Relaxed structures: I-42d MgGeAs2(001) on Pm-3m BaZrO3(100)

1 cell of MgGeAs2(001) on 2 of BaZrO3(100), with [100] along [011]; the film is strained by −0.2% and −0.2% in the plane and +0.3% along its normal. The learned potential PET-MAD placed the film on the substrate, for up to three pairs of terminations. DFT then relaxed up to 6 Å on each side of the interface, with the rest of the substrate held and the rest of the film rigid, and the same atoms of each slab alone.

The interface (16 As, 10 Ba, 8 Ge, 8 Mg, 30 O and 10 Zr atoms), relaxed in r2SCAN+rVV10:
82
Lattice="4.1947 4.1947 0 -4.1947 4.1947 0 0 0 56" pbc="T T F"
O 0.002 2.095 6.921
O -2.094 4.192 6.922
O 2.101 4.192 6.922
Zr -2.099 6.288 6.949
O 0.002 6.289 6.921
Zr 2.095 6.288 6.949
O -2.095 2.096 8.931
Ba -0.002 4.192 8.856
Ba 4.193 4.192 8.856
O -2.095 6.29 8.931
O 0.001 2.095 11.042
O -2.094 4.194 11.043
O 2.1 4.194 11.043
O 0.001 6.289 11.042
Zr 2.095 2.096 11.051
Zr 2.095 6.291 11.051
Ba 0 0 13.127
O -2.097 2.097 13.127
O 2.097 2.097 13.127
Ba 0 4.195 13.127
Zr -2.097 2.097 15.224
O 0 2.097 15.224
Zr 2.097 2.097 15.224
O -2.097 4.195 15.224
O 2.097 4.195 15.224
O 0 6.292 15.224
Ba 0 0 17.321
O -2.097 2.097 17.321
O 2.097 2.097 17.321
Ba 0 4.195 17.321
Zr -2.097 2.097 19.419
O 0 2.097 19.419
Zr 2.097 2.097 19.419
O -2.097 4.195 19.419
O 2.097 4.195 19.419
O 0 6.292 19.419
Ba 0.001 0.008 21.514
O -2.045 2.052 21.502
O 2.058 2.141 21.529
Ba 0 4.184 21.498
O -2.06 4.197 23.529
O -0.002 6.317 23.495
Zr 2.073 6.279 23.569
O 0.009 2.051 23.688
O 2.062 4.19 23.699
Zr -2.08 6.285 23.662
O -2.202 2.276 25.611
Ba -0.111 4.09 25.6
Ba -4.163 4.205 25.74
O -1.897 6.21 25.799
As 1.722 5.793 27.375
Mg -1.866 6.465 27.831
Ge -0.41 2.243 28.453
As 3.439 4.265 29.521
As -0.999 4.41 29.483
Mg 1.213 4.342 30.926
Ge -2.963 4.241 30.958
As 1.328 2.091 32.301
As 1.179 6.479 32.374
Mg -0.846 2.202 33.716
Ge -0.846 6.396 33.719
As 3.245 4.198 35.104
As -0.745 4.399 35.105
Mg -2.946 4.296 36.489
Ge 1.25 4.297 36.495
As 1.149 2.299 37.88
As 1.354 6.293 37.881
Ge -0.846 2.201 39.27
Mg -0.846 6.396 39.267
As -0.95 4.198 40.655
As 3.45 4.399 40.656
Ge -2.944 4.297 42.046
Mg 1.249 4.296 42.04
As 1.354 2.098 43.431
As 1.149 6.494 43.431
Ge -0.827 6.415 44.789
Mg -0.878 2.168 44.863
As -0.78 4.436 46.197
As 3.325 4.148 46.307
Ge 1.186 3.749 47.384
Mg -2.855 4.688 47.756
As 0.425 2.482 49.103

The strained slab of I-42d MgGeAs2(001) alone (16 As, 8 Ge and 8 Mg atoms), relaxed in r2SCAN+rVV10:
32
Lattice="4.1947 4.1947 0 -4.1947 4.1947 0 0 0 35.84" pbc="T T F"
As 1.493 5.412 6.797
Mg -0.487 6.516 8.011
Ge -1.377 2.099 8.398
As -1.018 4.258 9.455
As 3.522 4.36 9.623
Mg 1.214 4.238 10.855
Ge -2.897 4.296 11.029
As 1.177 6.434 12.33
As 1.37 2.106 12.373
Mg -0.824 2.188 13.739
Ge -0.824 6.381 13.742
As 3.267 4.184 15.127
As -0.722 4.385 15.128
Mg -2.923 4.282 16.512
Ge 1.273 4.283 16.518
As 1.171 2.285 17.903
As 1.376 6.279 17.904
Ge -0.824 2.187 19.293
Mg -0.824 6.382 19.29
As -0.928 4.184 20.678
As 3.473 4.385 20.679
Ge -2.922 4.283 22.069
Mg 1.271 4.282 22.063
As 1.376 2.084 23.455
As 1.171 6.48 23.454
Ge -0.804 6.4 24.812
Mg -0.855 2.154 24.886
As -0.757 4.422 26.22
As 3.348 4.134 26.33
Ge 1.209 3.735 27.407
Mg -2.833 4.673 27.779
As 0.448 2.468 29.127

The interface (16 As, 10 Ba, 8 Ge, 8 Mg, 30 O and 10 Zr atoms), relaxed in r2SCAN+rVV10:
82
Lattice="4.1947 4.1947 0 -4.1947 4.1947 0 0 0 56" pbc="T T F"
O 2.089 2.092 6.897
O 2.089 6.287 6.897
Ba -4.188 4.197 7.047
Ba 0.007 4.197 7.047
Zr -2.097 2.097 8.939
Zr -2.097 6.291 8.939
O -0.001 2.091 8.965
O -2.1 4.192 8.965
O 2.095 4.192 8.965
O -0.001 6.285 8.965
Ba -4.195 4.194 11.112
Ba 0 4.194 11.112
O -2.098 6.291 11.09
O 2.097 6.29 11.09
Zr -2.097 2.097 13.179
O 0 2.097 13.179
Zr 2.097 2.097 13.179
O -2.097 4.195 13.179
O 2.097 4.195 13.179
O 0 6.292 13.179
Ba 0 0 15.276
O -2.097 2.097 15.276
O 2.097 2.097 15.276
Ba 0 4.195 15.276
Zr -2.097 2.097 17.374
O 0 2.097 17.374
Zr 2.097 2.097 17.374
O -2.097 4.195 17.374
O 2.097 4.195 17.374
O 0 6.292 17.374
Ba 0 0 19.471
O -2.097 2.097 19.471
O 2.097 2.097 19.471
Ba 0 4.195 19.471
O 2.063 4.197 21.522
O 0.004 6.345 21.483
Zr 2.088 6.294 21.548
O 0 2.061 21.633
O -2.049 4.193 21.57
Zr -2.082 6.3 21.575
Ba -0.002 0.023 23.603
Ba 0.018 4.222 23.673
O 1.918 6.204 23.668
O -1.945 6.32 23.677
O -2.192 4.164 25.435
O 0.012 2.251 25.477
O 2.385 4.173 25.546
Zr -2.069 2.185 25.67
Zr -2.148 6.212 25.758
O 0.02 5.968 26.069
As 2.577 4.253 27.472
Mg 0.131 5.293 28.003
Ge 0.644 0.926 28.214
As 0.027 3.01 29.439
As 0.374 7.343 29.65
Mg 2.25 3.041 30.906
Ge -1.833 2.989 31.023
As -1.743 5.03 32.345
As 2.265 5.186 32.383
Mg 0.258 0.941 33.749
Ge 0.258 5.134 33.752
As 0.36 3.138 35.138
As 0.154 7.132 35.137
Mg -1.841 3.035 36.522
Ge 2.355 3.036 36.528
As 2.458 5.032 37.914
As -1.942 5.233 37.913
Ge 0.258 0.94 39.303
Mg 0.258 5.135 39.3
As 0.154 2.937 40.688
As 0.36 7.333 40.689
Ge -1.84 3.036 42.079
Mg 2.353 3.035 42.073
As -1.737 5.032 43.465
As 2.253 5.233 43.464
Ge 0.277 5.154 44.822
Mg 0.227 0.907 44.896
As 0.324 3.175 46.23
As 0.235 7.081 46.34
Ge 2.29 2.488 47.417
Mg -1.751 3.426 47.789
As -2.665 5.415 49.137
